Relaxed structures from a DFT study of RhH(CO)2 adsorbed on Rh(111)

They can include metastable forms and reference structures, such as a clean host or a free molecule. Learned potentials proposed many of the starting structures, and made any amorphous part.

A slab (C2HO2Rh65), relaxed in rev-vdW-DF2 with the first 32 atoms held:
70
Lattice="10.7803 0 0 -5.3901 9.336 0 0 0 25" pbc="T T F"
Rh 0 1.556 6
Rh 2.695 1.556 6
Rh 5.39 1.556 6
Rh 8.085 1.556 6
Rh -1.347 3.89 6
Rh 1.347 3.89 6
Rh 4.043 3.89 6
Rh 6.738 3.89 6
Rh -2.695 6.224 6
Rh 0 6.224 6
Rh 2.695 6.224 6
Rh 5.39 6.224 6
Rh -4.043 8.558 6
Rh -1.348 8.558 6
Rh 1.348 8.558 6
Rh 4.043 8.558 6
Rh 1.347 0.778 8.2
Rh 4.043 0.778 8.2
Rh 6.738 0.778 8.2
Rh 9.433 0.778 8.2
Rh 0 3.112 8.2
Rh 2.695 3.112 8.2
Rh 5.39 3.112 8.2
Rh 8.085 3.112 8.2
Rh -1.347 5.446 8.2
Rh 1.347 5.446 8.2
Rh 4.043 5.446 8.2
Rh 6.738 5.446 8.2
Rh -2.695 7.78 8.2
Rh 0 7.78 8.2
Rh 2.695 7.78 8.2
Rh 5.39 7.78 8.2
Rh 2.691 0.001 10.369
Rh 5.379 0.008 10.363
Rh 8.083 0.004 10.362
Rh 1.347 2.333 10.364
Rh 4.036 2.348 10.387
Rh 6.732 2.347 10.372
Rh 9.427 2.335 10.365
Rh -0.007 4.668 10.368
Rh 2.704 4.659 10.386
Rh 5.394 4.663 10.359
Rh 8.064 4.667 10.371
Rh -1.358 7.004 10.355
Rh 1.35 6.996 10.363
Rh 4.05 6.995 10.368
Rh 6.734 7.003 10.364
Rh 5.389 9.33 10.367
Rh 2.662 1.538 12.533
Rh 5.389 1.526 12.523
Rh 8.083 1.549 12.532
Rh -0.009 1.551 12.532
Rh -1.351 3.888 12.53
Rh 1.311 3.889 12.529
Rh -0.01 6.228 12.533
Rh 2.667 6.241 12.537
Rh 5.345 6.235 12.536
Rh -1.327 8.569 12.523
Rh 1.334 8.556 12.524
Rh 3.993 8.582 12.526
Rh 6.736 3.852 12.599
Rh -2.659 6.207 12.598
Rh -4.057 8.581 12.643
Rh 3.999 3.862 12.699
C -4.019 7.015 13.889
H 6.625 3.866 14.35
C 3.989 3.586 14.685
Rh 5.361 4.962 14.726
O 6.633 6.726 15.087
O 3.437 2.934 15.502

A slab (C2HO2Rh65), relaxed in rev-vdW-DF2 with the first 32 atoms held:
70
Lattice="10.7803 0 0 -5.3901 9.336 0 0 0 25" pbc="T T F"
Rh 0 1.556 6
Rh 2.695 1.556 6
Rh 5.39 1.556 6
Rh 8.085 1.556 6
Rh -1.347 3.89 6
Rh 1.347 3.89 6
Rh 4.043 3.89 6
Rh 6.738 3.89 6
Rh -2.695 6.224 6
Rh 0 6.224 6
Rh 2.695 6.224 6
Rh 5.39 6.224 6
Rh -4.043 8.558 6
Rh -1.348 8.558 6
Rh 1.348 8.558 6
Rh 4.043 8.558 6
Rh 1.347 0.778 8.2
Rh 4.043 0.778 8.2
Rh 6.738 0.778 8.2
Rh 9.433 0.778 8.2
Rh 0 3.112 8.2
Rh 2.695 3.112 8.2
Rh 5.39 3.112 8.2
Rh 8.085 3.112 8.2
Rh -1.347 5.446 8.2
Rh 1.347 5.446 8.2
Rh 4.043 5.446 8.2
Rh 6.738 5.446 8.2
Rh -2.695 7.78 8.2
Rh 0 7.78 8.2
Rh 2.695 7.78 8.2
Rh 5.39 7.78 8.2
Rh 1.34 2.34 10.366
Rh 4.034 2.344 10.366
Rh 6.736 2.337 10.366
Rh 9.425 2.339 10.369
Rh -2.703 4.681 10.371
Rh -0.007 4.674 10.366
Rh 2.69 4.687 10.387
Rh 5.39 4.666 10.356
Rh -4.04 7.009 10.358
Rh -1.355 7.005 10.372
Rh 1.344 7.002 10.378
Rh 4.046 7.01 10.354
Rh -2.7 9.333 10.361
Rh 0.002 9.331 10.365
Rh 2.699 9.331 10.376
Rh 5.377 9.326 10.376
Rh -0.006 1.567 12.531
Rh 2.684 1.563 12.53
Rh 5.378 1.563 12.528
Rh 8.075 1.569 12.535
Rh -1.359 3.9 12.537
Rh 1.33 3.89 12.531
Rh 4.034 3.883 12.536
Rh 6.728 3.86 12.527
Rh -0.028 6.229 12.54
Rh 5.376 6.193 12.538
Rh -1.334 8.585 12.526
Rh 1.32 8.575 12.532
Rh 2.67 6.226 12.591
Rh -4.047 8.605 12.593
Rh 4.012 8.589 12.572
Rh -2.69 6.223 12.663
C 6.684 7.011 13.903
H 2.71 6.41 14.394
Rh 4.203 7.081 14.699
O 6.423 7.142 15.103
C 3.355 8.148 15.956
O 2.772 8.876 16.635

A slab (C2HO2Rh65), relaxed in rev-vdW-DF2 with the first 32 atoms held:
70
Lattice="10.7803 0 0 -5.3901 9.336 0 0 0 25" pbc="T T F"
Rh 0 1.556 6
Rh 2.695 1.556 6
Rh 5.39 1.556 6
Rh 8.085 1.556 6
Rh -1.347 3.89 6
Rh 1.347 3.89 6
Rh 4.043 3.89 6
Rh 6.738 3.89 6
Rh -2.695 6.224 6
Rh 0 6.224 6
Rh 2.695 6.224 6
Rh 5.39 6.224 6
Rh -4.043 8.558 6
Rh -1.348 8.558 6
Rh 1.348 8.558 6
Rh 4.043 8.558 6
Rh 1.347 0.778 8.2
Rh 4.043 0.778 8.2
Rh 6.738 0.778 8.2
Rh 9.433 0.778 8.2
Rh 0 3.112 8.2
Rh 2.695 3.112 8.2
Rh 5.39 3.112 8.2
Rh 8.085 3.112 8.2
Rh -1.347 5.446 8.2
Rh 1.347 5.446 8.2
Rh 4.043 5.446 8.2
Rh 6.738 5.446 8.2
Rh -2.695 7.78 8.2
Rh 0 7.78 8.2
Rh 2.695 7.78 8.2
Rh 5.39 7.78 8.2
Rh 8.07 4.672 10.347
Rh 5.38 9.333 10.349
Rh 2.684 0.005 10.363
Rh 5.386 0.009 10.361
Rh 8.079 0.025 10.389
Rh 1.334 2.336 10.374
Rh 4.039 2.338 10.366
Rh 6.738 2.347 10.381
Rh 9.423 2.333 10.359
Rh -0.015 4.656 10.385
Rh 2.692 4.666 10.364
Rh 5.398 4.657 10.404
Rh -1.362 6.994 10.367
Rh 1.338 7.003 10.362
Rh 4.035 7.002 10.369
Rh 6.727 7.001 10.365
Rh 2.708 1.536 12.535
Rh 5.353 1.538 12.525
Rh -1.359 3.918 12.542
Rh 3.986 3.893 12.536
Rh -2.715 6.24 12.531
Rh 2.668 6.227 12.527
Rh -0.017 6.263 12.533
Rh 5.359 6.253 12.536
Rh -4.058 8.568 12.526
Rh -1.363 8.555 12.526
Rh 1.331 8.55 12.525
Rh 4.036 8.561 12.529
Rh 0.007 1.536 12.606
Rh 8.053 1.521 12.613
Rh 1.343 3.9 12.654
Rh 6.666 3.911 12.688
C 0.024 3.088 13.937
H 7.974 1.633 14.36
Rh 8.293 3.28 14.717
C 6.418 3.772 14.672
O -0.305 3.073 15.125
O 5.58 3.91 15.496

A slab (C2HO2Rh65), relaxed in rev-vdW-DF2 with the first 32 atoms held:
70
Lattice="10.7803 0 0 -5.3901 9.336 0 0 0 25" pbc="T T F"
Rh 0 1.556 6
Rh 2.695 1.556 6
Rh 5.39 1.556 6
Rh 8.085 1.556 6
Rh -1.347 3.89 6
Rh 1.347 3.89 6
Rh 4.043 3.89 6
Rh 6.738 3.89 6
Rh -2.695 6.224 6
Rh 0 6.224 6
Rh 2.695 6.224 6
Rh 5.39 6.224 6
Rh -4.043 8.558 6
Rh -1.348 8.558 6
Rh 1.348 8.558 6
Rh 4.043 8.558 6
Rh 1.347 0.778 8.2
Rh 4.043 0.778 8.2
Rh 6.738 0.778 8.2
Rh 9.433 0.778 8.2
Rh 0 3.112 8.2
Rh 2.695 3.112 8.2
Rh 5.39 3.112 8.2
Rh 8.085 3.112 8.2
Rh -1.347 5.446 8.2
Rh 1.347 5.446 8.2
Rh 4.043 5.446 8.2
Rh 6.738 5.446 8.2
Rh -2.695 7.78 8.2
Rh 0 7.78 8.2
Rh 2.695 7.78 8.2
Rh 5.39 7.78 8.2
Rh 2.691 0.008 10.366
Rh 5.382 0.01 10.368
Rh 8.079 0.004 10.365
Rh 10.776 0.001 10.363
Rh 1.347 2.338 10.364
Rh 6.726 2.34 10.367
Rh 9.425 2.338 10.364
Rh 4.04 2.352 10.383
Rh -0.004 4.667 10.372
Rh 2.704 4.661 10.379
Rh 5.378 4.666 10.378
Rh 8.068 4.666 10.38
Rh -1.36 6.999 10.367
Rh 1.35 6.997 10.364
Rh 4.04 6.991 10.369
Rh 6.727 6.99 10.38
Rh 5.389 1.533 12.529
Rh 8.087 1.54 12.53
Rh -0.005 1.555 12.526
Rh 2.681 1.554 12.528
Rh -1.334 3.893 12.534
Rh 1.331 3.89 12.532
Rh -2.692 6.232 12.549
Rh -0.011 6.231 12.532
Rh 2.666 6.243 12.527
Rh 5.376 6.279 12.528
Rh -4.044 8.569 12.532
Rh -1.354 8.556 12.53
Rh 1.337 8.557 12.527
Rh 4.031 8.572 12.527
Rh 6.774 3.861 12.586
Rh 4.025 3.877 12.72
H 6.925 3.787 14.234
C 3.952 3.96 14.68
Rh 5.641 5.072 14.72
O 3.316 3.566 15.591
C 4.996 6.457 15.796
O 4.58 7.332 16.42

A slab (C2HO2Rh65), relaxed in rev-vdW-DF2 with the first 32 atoms held:
70
Lattice="10.7803 0 0 -5.3901 9.336 0 0 0 25" pbc="T T F"
Rh 0 1.556 6
Rh 2.695 1.556 6
Rh 5.39 1.556 6
Rh 8.085 1.556 6
Rh -1.347 3.89 6
Rh 1.347 3.89 6
Rh 4.043 3.89 6
Rh 6.738 3.89 6
Rh -2.695 6.224 6
Rh 0 6.224 6
Rh 2.695 6.224 6
Rh 5.39 6.224 6
Rh -4.043 8.558 6
Rh -1.348 8.558 6
Rh 1.348 8.558 6
Rh 4.043 8.558 6
Rh 1.347 0.778 8.2
Rh 4.043 0.778 8.2
Rh 6.738 0.778 8.2
Rh 9.433 0.778 8.2
Rh 0 3.112 8.2
Rh 2.695 3.112 8.2
Rh 5.39 3.112 8.2
Rh 8.085 3.112 8.2
Rh -1.347 5.446 8.2
Rh 1.347 5.446 8.2
Rh 4.043 5.446 8.2
Rh 6.738 5.446 8.2
Rh -2.695 7.78 8.2
Rh 0 7.78 8.2
Rh 2.695 7.78 8.2
Rh 5.39 7.78 8.2
Rh 2.699 0.002 10.37
Rh 5.383 0.004 10.374
Rh 8.072 0.009 10.367
Rh 10.776 0.004 10.368
Rh 1.342 2.332 10.363
Rh 4.04 2.33 10.36
Rh 6.746 2.332 10.36
Rh 9.427 2.339 10.361
Rh -0.012 4.672 10.366
Rh 2.698 4.667 10.365
Rh 5.396 4.665 10.38
Rh 8.075 4.669 10.383
Rh -1.349 7.008 10.37
Rh 1.338 7.006 10.356
Rh 4.038 7.005 10.367
Rh 6.735 7.004 10.367
Rh -0.017 1.558 12.536
Rh 2.644 1.581 12.526
Rh 5.353 1.589 12.543
Rh -1.339 3.895 12.534
Rh 1.337 3.896 12.527
Rh 4.017 3.903 12.531
Rh -2.701 6.245 12.534
Rh -0.003 6.194 12.527
Rh 2.687 6.226 12.532
Rh 5.379 6.242 12.53
Rh -4.041 8.561 12.534
Rh 4.039 8.562 12.535
Rh 8.11 1.55 12.568
Rh 6.743 3.916 12.588
Rh 1.389 8.529 12.597
Rh -1.372 8.551 12.651
C 0.033 9.324 13.888
H 7.33 3.678 14.353
Rh 6.523 2.287 14.711
O 5.624 0.216 15.082
C 5.373 3.247 15.793
O 4.63 3.917 16.366
